Relaxed structures: Zn3Ba on amorphous SiO2

The learned potential PET-MAD made the oxide and the electrode by melting and quenching. DFT then relaxed the atoms toward forces of 0.1 eV/Å.

A periodic stack of oxide and electrode (Ba11O68Si34Zn34), relaxed in r2SCAN:
147
Lattice="10.5 0 0 0 10.5 0 0 0 25.9974" pbc="T T T"
O 4.139 1.866 0.084
Si 2.341 7.126 0.2
O 1.945 5.55 0.27
O 6.508 7.726 0.38
O 8.401 3.199 0.451
Si 5.067 8.482 0.588
O 8.905 8.905 0.563
Si 2.895 2.382 0.95
O 6.563 1.407 1.185
Si 7.841 7.931 1.285
O 1.826 8.014 1.453
Si 7.932 2.158 1.641
O 8.65 6.552 1.69
O 2.225 1.164 1.765
O 9.079 1.042 1.974
O 3.444 3.465 2.027
O 4.76 8.683 2.156
O 7.295 8.456 2.718
O 0.058 9.304 2.823
Si 1.548 8.603 2.949
O 7.545 2.943 3.035
Si 9.787 0.211 3.209
Si 8.791 6.222 3.257
Si 2.036 0.916 3.357
Si 5.805 8.712 3.387
Si 3.586 3.425 3.635
O 2.447 9.845 3.552
O 0.493 1.15 3.776
O 9.749 4.976 3.824
O 1.935 7.323 3.898
O 7.339 5.999 3.962
O 5.999 10.171 4.048
O 5.133 3.358 4.069
O 2.938 2.007 4.167
O 2.845 4.751 4.187
O 9.601 7.276 4.271
O 8.681 10.479 4.341
Si 6.663 2.968 4.404
O 5.235 7.663 4.443
Si 2.419 6.143 4.905
Si 7.242 0.048 5.083
Si 10.052 5.951 5.154
O 6.838 1.635 5.296
O 7.12 4.025 5.56
Si 7.297 5.633 5.551
O 1.026 5.826 5.781
O 3.528 6.513 6.002
Si 4.907 7.559 6.107
O 8.828 5.772 6.24
O 6.227 6.424 6.434
O 7.104 9.768 6.431
Ba 4.571 0.352 7.038
Ba 8.345 3.201 8.136
Zn 1.23 0.572 8.347
Ba 7.546 8.166 8.477
Ba 2.041 5.761 8.682
Zn 0.373 8.807 9.386
Zn 2.733 9.405 9.403
Zn 9.503 0.421 9.492
Zn 7.107 0.565 9.716
Zn 0.774 2.559 9.696
Zn 5.402 2.32 10.031
Zn 4.949 10.025 10.135
Zn 3.108 1.33 10.53
Zn 10.028 6.932 10.721
Zn 8.15 5.255 10.906
Zn 0.034 4.526 10.953
Zn 0.875 0.342 11.183
Zn 9.317 9.226 11.543
Zn 6.677 9.547 11.809
Zn 1.947 3.166 12.008
Ba 8.443 1.987 12.317
Zn 7.602 7.343 12.427
Zn 5.089 1.079 12.469
Ba 2.723 8.138 12.505
Ba 5.268 4.672 12.559
Zn 2.562 1.028 13.071
Zn 0.961 4.993 13.303
Zn 8.852 5.187 13.343
Zn 10.061 7.479 13.414
Zn 0.175 10.27 13.55
Zn 5.728 8.491 13.826
Zn 0.531 2.181 14.29
Zn 8.405 9.463 14.293
Zn 4.251 0.056 14.69
Zn 6.178 1.715 14.858
Zn 7.768 3.549 15.132
Zn 1.816 0.186 15.412
Zn 10.17 4.12 15.408
Zn 0.842 6.326 15.436
Zn 0.275 8.732 15.514
Ba 3.15 3.257 15.685
Zn 6.423 9.885 15.846
Ba 7.848 6.727 16.186
Ba 9.296 0.953 16.864
Ba 3.315 8.358 16.904
O 3.463 9.376 19.73
O 3.44 1.734 19.933
O 4.728 4.227 19.941
O 7.987 0.079 20.071
O 5.07 6.982 20.066
O 10.025 8.749 20.306
O 5.937 1.954 20.481
Si 4.656 8.518 20.521
Si 3.046 0.283 20.554
Si 4.521 2.754 20.643
O 5.727 9.746 20.614
O 1.439 0.175 20.692
Si 6.639 0.568 20.878
Si 5.002 5.541 20.906
Si 8.707 9.448 21.012
Si 0.482 9.581 21.38
O 7.638 8.444 21.717
O 6.328 5.151 21.829
O 3.732 5.577 21.937
O 3.763 0.271 22.037
O 4.075 8.247 22.018
O 9.671 10.257 22.098
O 4.017 3.039 22.178
O 7.217 0.804 22.386
O 1.25 8.676 22.462
Si 4.175 9.52 23.019
Si 3.713 4.391 23.063
Si 6.993 8.345 23.232
Si 6.389 5.35 23.485
O 5.75 9.415 23.491
O 6.304 6.952 23.579
O 8.562 2.643 23.814
Si 7.596 1.347 23.86
O 2.314 4.397 23.874
O 5.011 4.659 24.037
O 8.34 8.452 24.115
Si 1.505 8.899 24.05
O 3.005 9.562 24.158
O 7.672 4.903 24.392
O 6.176 1.61 24.596
O 0.24 9.666 24.73
O 1.584 7.498 24.814
O 8.394 0.369 24.868
Si 8.76 3.798 24.949
O 10.295 4.386 24.959
Si 9.156 9.476 25.06
Si 1.415 4.377 25.247
Si 5.531 1.071 25.98
O 1.756 2.99 25.993
O 3.921 7.497 25.994
O 5.194 9.984 25.987

A periodic stack of oxide and electrode (Ba11O68Si34Zn34), relaxed in r2SCAN:
147
Lattice="10.5 0 0 0 10.5 0 0 0 26.6387" pbc="T T T"
O 1.199 6.182 0.118
O 3.619 0.44 0.204
O 2.467 3.865 0.697
O 5.066 8.843 0.937
O 9.747 7.829 1.166
Si 6.426 7.993 1.155
Si 0.286 6.609 1.411
Si 4.083 10.01 1.425
O 7.542 9.075 1.618
O 10.001 5.221 1.744
O 1.484 1.602 2.007
O 2.721 9.338 1.996
Si 2.272 3.051 2.109
O 9.801 10.366 2.095
O 6.215 6.752 2.167
Si 9.046 8.917 2.176
O 4.876 0.444 2.506
O 9.73 2.595 2.558
O 3.666 6.967 2.61
O 1.158 7.214 2.649
Si 0.054 1.171 2.713
O 3.701 2.773 2.806
Si 10.246 4.108 2.898
Si 2.527 8.029 2.939
O 1.363 3.975 3.097
Si 5.084 6.692 3.381
Si 4.411 1.551 3.587
O 8.917 8.316 3.686
O 9.579 4.777 4.186
O 5.377 8.084 4.208
O 0.319 0.711 4.268
O 4.916 5.43 4.296
O 5.657 2.183 4.47
O 2.556 8.644 4.455
O 3.382 0.809 4.59
O 8.429 2.206 4.779
Si 6.95 2.782 5.189
O 7.154 4.418 5.274
Si 8.632 8.253 5.292
Si 3.069 9.905 5.364
Si 8.688 5.032 5.489
Si 0.209 0.071 5.759
O 8.709 6.642 5.784
O 7.212 8.863 5.795
Si 5.616 8.188 5.858
O 9.839 9.197 5.899
O 4.437 9.531 6.179
O 1.734 10.244 6.288
Si 8.922 2.375 6.375
O 9.319 3.962 6.61
O 10.004 1.237 6.706
Ba 4.326 5.296 6.654
O 7.266 2.266 6.793
Ba 5.629 0.64 8.263
Zn 2.847 3.286 9.139
Ba 1.669 8.828 9.66
Zn 1.63 5.327 10.155
Ba 8.559 6.432 10.213
Zn 0.669 2.965 10.465
Zn 6.256 8.732 10.472
Zn 8.803 9.745 10.524
Zn 2.546 1.3 10.71
Zn 8.758 2.216 11.009
Zn 6.851 0.633 11.312
Zn 4.502 10.34 11.38
Ba 5.128 3.356 11.522
Zn 0.316 0.624 11.683
Zn 9.781 4.283 12.139
Zn 0.639 6.45 12.264
Ba 4.111 6.949 12.386
Zn 10.013 8.675 12.572
Zn 2.4 9.934 12.629
Zn 7.27 8.834 12.944
Zn 8.752 0.488 13.039
Zn 1.615 4.374 13.356
Zn 2.054 1.892 13.483
Zn 7.794 3.28 13.472
Zn 10.203 2.463 13.835
Zn 6.477 0.886 13.943
Zn 4.742 9.665 14.019
Zn 1.463 8.107 14.115
Zn 6.033 5.293 14.382
Zn 4.2 1.612 14.618
Zn 3.798 4.056 14.598
Zn 0.155 10.44 14.652
Ba 9.11 5.998 14.84
Zn 6.256 7.805 15.008
Zn 2.287 5.942 15.311
Zn 8.266 9.496 15.258
Zn 2.575 10.28 15.284
Zn 6.157 2.985 15.398
Zn 8.449 1.641 15.507
Zn 3.719 8.025 15.738
Ba 1.324 2.697 16.649
Ba 5.663 0.002 17.241
Ba 0.796 8.36 17.349
Ba 5.078 5.608 17.528
O 0.072 3.14 19.264
O 2.335 2.13 20.122
O 5.899 5.684 20.328
O 4.806 0.915 20.352
Si 0.733 2.1 20.42
O 8.403 4.285 20.401
O 0.232 0.553 20.502
Si 10.022 4.155 20.496
O 10.465 8.319 20.551
O 4.44 3.606 20.845
O 0.103 5.655 20.829
Si 3.772 2.145 20.855
Si 7.394 5.397 21.036
O 8.257 6.763 21.147
Si 9.868 7.009 21.371
Si 0.101 9.724 21.439
O 0.175 3.103 21.6
Si 5.135 4.861 21.607
Si 4.759 0.288 21.904
O 4.031 9.354 22.074
O 6.618 4.697 22.327
O 9.206 9.726 22.295
O 3.694 1.493 22.358
O 1.41 9.593 22.386
O 4.054 5.489 22.607
O 6.146 0.38 22.719
O 10.013 7.398 22.966
Si 2.776 9.1 23.112
O 2.709 7.534 23.504
Si 9.075 8.637 23.539
O 7.642 7.944 23.825
O 10.331 1.609 23.861
Si 3.73 6.351 23.967
Si 6.258 0.48 24.359
O 5.138 7.035 24.4
O 3.076 9.955 24.441
O 7.744 1.024 24.752
O 4.969 1.349 24.847
O 9.529 9.591 24.791
Si 9.352 0.73 24.889
Si 6.392 7.946 24.88
O 5.989 9.511 24.969
O 2.266 1.818 25.113
Si 0.708 2.253 25.134
O 3.032 5.391 25.088
Si 3.488 0.778 25.288
O 0.793 3.869 25.354
Si 1.885 4.833 26.139
O 10.166 1.423 26.167
O 6.849 7.42 26.326

A periodic stack of oxide and electrode (Ba11O68Si34Zn34), relaxed in r2SCAN:
147
Lattice="10.5 0 0 0 10.5 0 0 0 26.0255" pbc="T T T"
O 0.054 2.003 0.179
Si 2.181 5.427 0.193
Si 0.733 9.495 0.434
O 0.61 5.513 0.667
Si 9.996 6.707 0.693
O 0.298 8.066 1.004
O 5.356 8.718 1.147
O 3.086 4.642 1.304
Si 3.399 3.029 1.361
O 0.879 0.015 1.669
Si 0.641 1.617 1.654
O 8.797 6.636 1.797
O 2.042 2.351 1.908
O 4.624 2.587 2.325
O 6.161 0.437 2.487
Si 5.799 9.353 2.566
O 10.033 2.006 2.751
O 7.144 8.512 3.014
Si 8.296 7.383 3.146
Si 5.588 1.728 3.349
O 4.517 9.185 3.598
O 9.655 7.941 3.876
O 9.529 4.27 3.986
O 6.688 2.663 4.059
O 7.677 6.232 4.137
Si 9.958 2.708 4.198
O 2.375 0.499 4.37
O 1.32 6.257 4.39
O 4.834 1.004 4.604
Si 3.801 10.255 4.643
O 0.929 2.647 4.853
O 3.691 4.762 5.031
Si 8.639 5.19 4.961
Si 0.147 7.264 4.968
O 8.911 2.037 5.235
Si 2.463 5.775 5.432
Si 1.807 1.487 5.579
Si 7.322 2.556 5.675
O 9.662 6.2 5.8
O 7.7 4.306 5.919
O 0.895 8.365 5.863
O 3.128 7.095 6.1
O 3.537 9.537 6.09
O 3.076 2.324 6.269
Si 3.437 3.881 6.486
Ba 5.727 6.381 6.564
O 1.988 4.771 6.673
O 1.129 0.702 6.758
Si 2.353 8.47 6.771
O 4.639 4.174 7.462
Ba 9.453 0.4 7.863
Ba 10.359 5.359 8.486
Ba 3.504 0.681 8.697
Zn 1.553 8.404 9.112
Zn 7.619 7.266 9.319
Zn 5.328 8.032 9.86
Ba 5.777 4.324 10.009
Zn 3.218 6.603 10.07
Zn 9.702 8.419 10.234
Zn 2.491 4.209 10.309
Zn 0.878 2.287 10.395
Zn 0.953 10.379 10.531
Zn 7.279 9.392 10.609
Zn 0.789 6.841 11.421
Zn 2.653 8.747 11.425
Zn 9.163 0.229 11.627
Zn 6.967 1.2 11.637
Zn 0.294 4.377 11.573
Zn 8.971 2.771 11.849
Zn 5.148 9.907 11.881
Zn 4.663 7.343 12.184
Zn 2.781 0.544 12.457
Zn 4.824 1.935 12.519
Zn 2.608 3.021 12.65
Zn 2.784 5.528 12.598
Ba 7.982 6.71 12.624
Zn 0.157 9.079 12.702
Zn 0.455 1.478 12.964
Zn 6.967 3.23 13.141
Zn 4.91 4.515 13.548
Zn 1.812 7.519 13.854
Zn 3.948 9.285 14.161
Zn 4.092 6.722 14.522
Ba 0.086 4.408 14.728
Zn 1.409 10.12 14.759
Zn 10.179 7.967 15.068
Ba 8.402 0.22 15.159
Zn 7.101 4.401 15.291
Zn 5.762 8.371 15.663
Zn 7.959 7.071 15.791
Ba 4.489 1.923 16.005
Zn 5.495 5.91 16.336
Ba 2.605 8.076 17.078
O 5.508 2.231 18.51
Ba 7.116 4.233 18.61
Si 8.87 1.018 18.706
O 9.527 2.6 19.23
O 9.949 10.4 19.454
O 10.218 7.606 19.718
O 7.53 1.04 19.77
Si 5.942 1.399 19.8
O 0.213 4.91 19.916
O 5.031 0.046 20.037
Si 9.968 9.108 20.404
Si 10.024 3.496 20.45
Si 0.269 6.373 20.646
O 8.492 8.989 21.043
O 1.776 6.821 21.086
O 5.706 2.318 21.196
O 3.372 8.902 21.308
O 8.722 4.04 21.352
O 0.515 2.721 21.478
O 0.708 9.179 21.499
Si 4.675 9.845 21.456
Si 2 8.247 21.869
O 5.957 8.949 21.915
O 9.883 6.246 22.013
Si 7.526 9.159 22.297
O 4.353 0.538 22.526
Si 5.073 2.009 22.66
Si 9.115 4.964 22.666
O 7.697 0.108 22.982
Si 0.397 2.676 23.101
O 4.112 3.202 23.203
O 8.002 8.072 23.371
O 10.153 4.069 23.542
O 2.124 7.962 23.457
O 10.018 1.438 23.62
O 7.865 5.486 23.557
O 1.806 2.403 23.804
O 6.108 1.887 23.901
Si 7.056 0.68 24.358
Si 3.045 3.215 24.427
Si 7.909 6.883 24.424
O 4.391 8.407 24.696
O 2.438 4.668 24.803
Si 2.822 8.162 24.905
O 6.382 9.944 25.133
Si 9.717 1.082 25.164
O 9.269 6.773 25.284
O 8.14 1.303 25.373
O 6.643 7.239 25.377
O 10.079 10.029 25.452
Si 5.712 8.566 25.603
O 2.131 9.417 25.651
O 3.631 2.581 25.817
O 2.682 6.923 25.927

A periodic stack of oxide and electrode (Ba11O68Si34Zn34), relaxed in r2SCAN:
147
Lattice="10.5 0 0 0 10.5 0 0 0 25.6828" pbc="T T T"
Si 7.175 4.021 0.021
O 5.889 4.99 0.076
O 10.361 2.783 0.514
O 8.521 4.754 0.534
Si 4.43 5.391 0.626
O 8.014 9.053 0.767
O 2.417 2.367 0.963
O 6.946 2.755 1.011
O 0.552 5.225 1.14
Si 9.848 4.142 1.211
O 4.436 6.838 1.363
Si 3.334 8.026 1.383
O 3.961 4.305 1.71
O 1.889 7.422 1.757
O 9.755 7.398 1.861
O 4.76 1.802 2.05
Si 3.475 2.812 2.095
Si 0.601 6.54 2.087
Si 8.941 8.77 2.067
Si 6.282 2.245 2.385
O 10.024 9.928 2.424
O 3.688 9.13 2.495
O 9.528 3.929 2.801
O 7.246 1.091 3.036
O 7.961 8.685 3.363
O 2.901 2.888 3.605
O 6.151 3.376 3.565
O 0.582 5.937 3.611
O 7.196 6.141 3.631
O 1.141 1.085 3.723
Si 0.107 10.372 3.876
Si 10.246 4.623 4.084
Si 6.976 7.693 4.145
O 5.482 8.203 4.142
Si 4.116 9.061 4.056
Si 7.847 0.922 4.547
O 4.372 0.065 4.587
Si 1.782 2.298 4.633
O 9.348 0.439 4.738
O 0.7 9.125 4.695
O 0.638 3.504 4.809
O 3.067 8.294 5.002
Si 6.399 3.18 5.156
O 9.132 5.067 5.198
Si 7.644 5.69 5.155
O 7.845 2.401 5.279
O 6.843 0.013 5.424
O 7.442 7.244 5.707
Si 5.322 0.518 5.836
O 5.32 2.187 5.841
O 6.604 4.636 5.831
Si 1.688 8.518 5.89
O 2.063 1.904 6.137
O 4.958 10.405 7.23
Ba 10.091 2.534 7.281
Zn 1.548 8.466 8.216
Ba 6.226 8.424 8.316
Ba 3.38 1.511 8.463
Zn 9.656 8.869 8.84
Zn 0.015 6.51 9.023
Zn 2.663 6.418 9.289
Zn 8.817 0.472 9.878
Zn 1.157 4.349 9.906
Zn 3.24 8.786 9.953
Zn 0.822 10.332 10.004
Zn 9.215 4.827 10.225
Zn 10.377 2.35 10.641
Zn 3.61 4.517 10.561
Zn 7.845 2.778 10.653
Zn 6.745 5.072 10.732
Zn 5.383 2.908 10.837
Zn 6.399 0.59 10.871
Zn 4.876 6.701 10.916
Zn 2.268 2.621 11.576
Zn 5.045 9.217 11.587
Ba 8.229 8.022 11.802
Zn 2.71 10.385 11.812
Zn 0.274 0.345 12.477
Zn 8.433 1.057 12.47
Ba 1.825 6.97 12.455
Zn 4.383 1.562 12.681
Zn 4.906 4.792 12.809
Zn 6.647 2.85 13.279
Zn 5.314 7.303 13.418
Zn 6.372 0.277 13.565
Ba 9.973 3.896 13.712
Zn 2.84 3.846 13.863
Zn 2.078 1.417 14.034
Zn 4.037 9.65 14.083
Zn 6.85 5.132 14.412
Zn 1.53 9.51 14.427
Zn 8.017 7.208 15.049
Zn 0.05 7.489 15.184
Zn 6.13 8.883 15.199
Ba 9.155 10.488 15.606
Ba 4.91 2.238 16.045
Ba 3.456 6.679 16.226
Ba 9.251 6.028 18.027
O 4.947 4.037 18.263
O 3.404 6.1 18.963
O 2.217 3.679 19.186
Si 3.592 4.546 19.27
O 9.716 3.622 19.385
O 7.111 2.919 19.496
Si 5.922 4.038 19.634
Si 0.789 4.277 19.983
O 6.653 5.459 20.014
O 9.217 1.193 20.21
Si 8.637 2.69 20.193
O 8.482 7.067 20.407
O 1.143 10.287 20.392
Ba 2.482 8.13 20.524
O 4.568 4.051 20.573
Si 9.911 7.919 20.692
Si 10.268 0.204 21.044
Si 7.26 6.406 21.203
O 9.336 9.362 21.305
O 0.83 3.288 21.38
O 8.302 3.126 21.715
O 6.313 7.621 21.776
O 10.461 7.168 22.141
O 7.7 5.547 22.492
O 0.003 0.875 22.561
O 2.003 5.058 22.77
Si 0.905 3.853 22.88
Si 8.37 4.137 22.954
O 4.619 9.328 23.055
Si 6.034 8.432 23.15
O 3.017 7.34 23.26
O 9.92 4.341 23.371
Si 0.058 7.651 23.67
O 0.812 9.097 23.674
O 7.162 9.338 23.813
Si 0.21 0.079 23.941
Si 2.334 6.037 23.981
O 1.526 3.055 24.15
O 7.477 3.563 24.181
Si 3.971 8.288 24.165
O 5.399 7.477 24.337
O 9.14 7.801 24.43
O 0.949 6.628 24.566
O 9.282 10.457 24.693
Si 8.371 9.157 24.868
O 1.178 0.737 25.048
O 3.327 5.467 25.108
Si 1.259 2.264 25.535
O 3.322 8.707 25.574

A periodic stack of oxide and electrode (Ba11O68Si34Zn34), relaxed in r2SCAN:
147
Lattice="10.5 0 0 0 10.5 0 0 0 25.9966" pbc="T T T"
O 5.755 3.555 0.002
O 1.482 1.025 0.296
Si 0.966 5.299 0.257
Si 0.577 2.385 0.436
O 7.711 9.046 0.359
O 4.804 7.512 0.622
O 1.25 3.8 0.822
O 1.01 8.971 0.821
Si 5.688 4.419 1.356
O 6.949 5.518 1.43
O 0.647 6.376 1.444
O 4.246 5.146 1.546
O 9.963 2.149 1.606
Si 4.24 6.746 1.933
Si 1.262 7.8 1.921
Si 7.706 9.334 1.932
O 6.332 10.191 2.224
O 2.805 7.45 2.271
O 9.143 10.027 2.336
O 6.27 3.678 2.732
O 8.977 4.265 2.832
Si 7.465 4.834 2.835
Si 9.752 2.87 3.03
O 7.596 8.089 2.982
O 5.188 6.804 3.231
O 0.481 8.367 3.283
Si 10.279 9.849 3.485
O 0.944 0.49 3.629
Si 5.702 10.298 3.704
O 0.687 3.092 3.777
O 4.343 0.599 3.969
O 8.888 1.943 4.048
Si 6.528 7.349 4.019
O 7.408 5.86 4.071
O 5.524 8.841 4.456
O 6.864 0.503 4.586
Si 1.212 1.803 4.637
O 9.474 9.959 4.946
O 2.689 2.088 5.162
Si 9.208 1.064 5.381
Si 3.859 0.998 5.517
O 6.891 7.49 5.692
Ba 9.449 7.034 5.842
O 0.165 1.577 5.887
Si 6.58 0.765 6.155
O 5.243 1.675 6.232
Si 5.605 8.425 6.379
O 3.364 10.323 6.425
O 8.095 1.297 6.57
O 6.412 9.844 6.918
Ba 3.42 9.681 8.905
Ba 8.44 0.021 9.328
Ba 6.445 5.461 9.298
Zn 10.117 6.907 9.421
Zn 1.043 4.851 9.818
Zn 2.257 2.741 10.607
Zn 10.187 2.743 10.807
Zn 3.552 4.945 10.846
Zn 6.092 8.505 10.918
Zn 0.963 0.587 11.04
Zn 8.357 7.483 11.06
Zn 9.218 5.041 11.268
Zn 6.003 0.471 11.434
Zn 5.218 2.912 11.364
Zn 1.423 6.848 11.425
Zn 10.357 8.908 11.442
Zn 7.704 2.845 11.497
Zn 4.005 7.312 11.458
Zn 3.553 1.008 12.025
Zn 2.289 9.191 12.037
Zn 9.169 0.996 12.491
Zn 1.06 4.481 12.475
Zn 7.706 9.431 12.696
Zn 3.405 3.428 12.937
Ba 6.342 5.634 13.03
Zn 4.683 9.295 12.986
Zn 1.195 2.044 13.175
Zn 2.947 5.962 13.392
Zn 9.414 3.518 13.524
Zn 0.493 10.074 13.804
Ba 9.864 6.922 14.194
Zn 2.455 8.261 14.428
Zn 2.85 0.514 14.527
Ba 6.237 1.643 14.506
Zn 6.548 8.603 14.917
Zn 9.907 1.496 15.19
Zn 8.674 9.828 15.231
Zn 4.476 6.963 15.251
Zn 4.416 9.547 15.786
Ba 2.452 3.805 15.974
Zn 9.605 3.819 16.139
Ba 1.215 9.678 17.28
Ba 7.036 6.622 17.652
Si 0.314 3.93 18.371
O 7.326 4.158 18.357
Ba 8.293 1.132 18.649
O 1.545 2.755 18.708
O 1.109 5.407 18.709
O 9.638 3.696 19.55
Si 8.075 4.185 19.748
O 2.216 0.1 19.858
O 10.401 1.143 19.867
O 2.055 7.75 19.931
Si 1.394 1.639 19.959
Si 1.598 6.135 20.094
O 8.211 5.69 20.36
Si 9.345 9.043 20.504
O 2.8 5.147 20.656
Si 1.85 9.228 20.749
O 7.26 3.241 20.844
O 0.313 6.107 21.069
O 8.247 10.223 21.079
O 2.101 2.525 21.192
O 0.336 9.288 21.262
O 4.621 3.235 21.451
Si 9.255 6.309 21.462
Si 3.068 3.794 21.569
O 8.824 7.837 21.564
Si 6.127 2.792 21.939
O 2.812 9.253 22.061
O 6.416 1.189 22.172
Si 7.79 0.339 22.49
O 9.062 5.519 22.852
O 8.963 1.339 23.046
O 2.787 4.384 23.088
O 2.159 7.063 23.299
O 6.317 3.462 23.393
Si 2.537 8.646 23.534
O 7.655 9.771 23.719
Si 2.893 5.749 23.955
O 4.441 6.128 24.26
O 1.439 9.548 24.322
Si 8.95 5.813 24.428
O 6.323 7.786 24.508
O 3.858 8.688 24.467
Si 9.195 1.497 24.633
O 8.824 7.42 24.662
Si 7.685 8.563 24.803
Si 6.938 3.485 24.875
O 10.358 2.567 24.987
O 7.777 4.856 24.978
Si 4.847 7.519 24.998
O 7.804 2.135 25.214
O 10.266 5.347 25.213
O 9.772 0.104 25.329
O 2.302 5.676 25.459
Si 0.815 10.142 25.689

A periodic stack of oxide and electrode (Ba11O68Si34Zn34), relaxed in r2SCAN:
147
Lattice="10.5 0 0 0 10.5 0 0 0 24.6467" pbc="T T T"
Si 6.876 5.664 0.273
O 9.212 3.279 0.386
Si 4.053 6.65 0.473
O 5.697 10.354 0.529
O 3.2 5.265 0.645
O 8.25 0.111 0.709
Si 4.372 0.799 0.78
O 5.562 6.319 0.869
Si 0.558 7.876 0.929
O 0.9 6.293 0.982
O 9.434 7.949 0.983
O 3.141 10.306 1.091
O 1.137 3.589 1.223
O 8.002 5.639 1.442
Si 1.819 5.062 1.474
O 3.564 7.716 1.562
Si 10.158 3.048 1.676
O 4.46 1.871 2.017
Si 8.631 7.006 2.039
O 10.032 1.464 2.127
O 1.301 8.744 2.099
Si 2.907 9.076 2.113
Si 8.559 0.706 2.193
O 7.563 1.937 2.532
O 7.401 7.807 2.71
O 9.638 4.012 2.864
O 2.03 5.13 3.076
O 9.786 6.76 3.139
O 5.886 3.808 3.232
Si 4.693 2.648 3.437
O 8.32 10.127 3.405
O 3.606 9.524 3.495
Si 7.014 2.735 3.821
Si 7.542 8.782 3.993
O 3.313 3.116 4.146
Si 2.138 4.245 4.432
O 5.758 1.824 4.47
Si 9.654 4.022 4.485
O 6.05 8.966 4.614
Si 9.844 6.978 4.738
O 8.253 3.167 4.805
O 0.691 3.498 4.793
Si 4.375 9 4.868
O 8.618 8.061 5.045
O 3.657 7.539 5.093
O 9.444 5.453 5.25
O 0.812 7.412 5.248
O 2.476 5.267 5.619
Si 2.376 6.911 6.011
O 4.076 9.989 6.081
Ba 1.649 10.084 7
Ba 5.745 0.759 7.692
Ba 7.643 5.866 8.629
Ba 1.722 6.102 9.296
Zn 9.043 1.356 9.386
Zn 9.909 3.755 9.508
Zn 1.004 1.833 9.612
Zn 8.258 9.413 9.594
Zn 3.457 2.572 9.734
Zn 2.802 0.03 10.085
Zn 0.354 9.877 10.16
Zn 5.96 2.959 10.54
Zn 7.087 0.76 10.908
Ba 5.284 8.252 10.949
Zn 4.367 4.777 10.969
Zn 9.613 7.928 11.108
Zn 9.36 5.431 11.363
Zn 4.431 1.117 11.616
Zn 8.526 2.986 11.559
Zn 6.831 5.04 11.757
Zn 1.839 8.397 11.767
Zn 9.712 0.761 11.987
Ba 1.515 3.373 12.39
Zn 1.903 0.214 12.639
Zn 3.147 6.243 12.553
Zn 7.938 9.533 12.686
Zn 0.573 6.619 12.925
Zn 7.878 7.05 12.894
Zn 5.147 3.18 13.097
Zn 7.724 1.47 13.488
Zn 10.447 9.246 13.525
Zn 5.658 0.144 13.629
Zn 5.489 5.877 13.851
Zn 7.493 3.84 13.989
Zn 3.559 1.34 14.187
Zn 9.548 5.056 14.168
Zn 3.431 4.617 14.582
Ba 3 8.359 15.03
Ba 0.019 1.818 15.131
Zn 1.222 5.395 15.28
Zn 7.511 6.107 15.284
Zn 10.098 7.431 15.276
Ba 7.602 9.5 15.972
Ba 5.734 2.736 16.521
O 7.549 1.313 17.798
Ba 9.385 5.898 18.101
O 9.726 2.377 18.84
Si 8.118 1.939 19.127
O 2.039 2.379 19.207
Si 7.377 8.881 19.186
O 4.72 2.978 19.448
O 7.317 3.39 19.437
O 6.947 7.254 19.397
Si 0.505 2.501 19.811
O 1.564 6.315 19.822
Si 3.315 2.654 20.212
O 6.264 9.8 20.186
Si 5.965 3.667 20.295
O 5.696 5.247 20.432
O 0.374 4.023 20.454
O 8.506 9.11 20.519
O 8.024 1.199 20.591
Si 6.598 6.544 20.791
O 0.455 1.334 20.899
Si 1.613 4.991 20.862
O 2.91 4.042 20.968
Si 1.917 7.295 21.133
O 3.454 7.72 21.082
Si 7.511 10.24 21.164
O 3.609 1.473 21.264
O 8.022 5.982 21.384
O 1.05 8.595 21.474
O 5.906 3.052 21.799
O 5.877 7.536 21.85
O 1.634 6.003 22.149
Si 4.44 8.114 22.31
Si 0.538 1.091 22.482
O 8.329 3.188 22.565
O 4.285 9.716 22.554
Si 3.525 0.649 22.662
O 9.479 7.749 22.692
Si 8.739 6.359 22.794
Si 0.131 8.829 22.808
O 7.248 10.2 22.798
O 10.048 10.354 22.837
O 1.949 0.481 22.927
O 0.301 2.556 23.141
Si 6.818 3.113 23.131
O 9.76 5.164 23.245
Si 9.584 3.569 23.492
O 3.981 7.305 23.639
O 7.544 6.633 23.828
O 4.065 1.469 23.962
O 6.728 1.854 24.085
O 6.468 4.327 24.127
O 0.994 8.507 24.143
Si 7.016 0.296 24.305
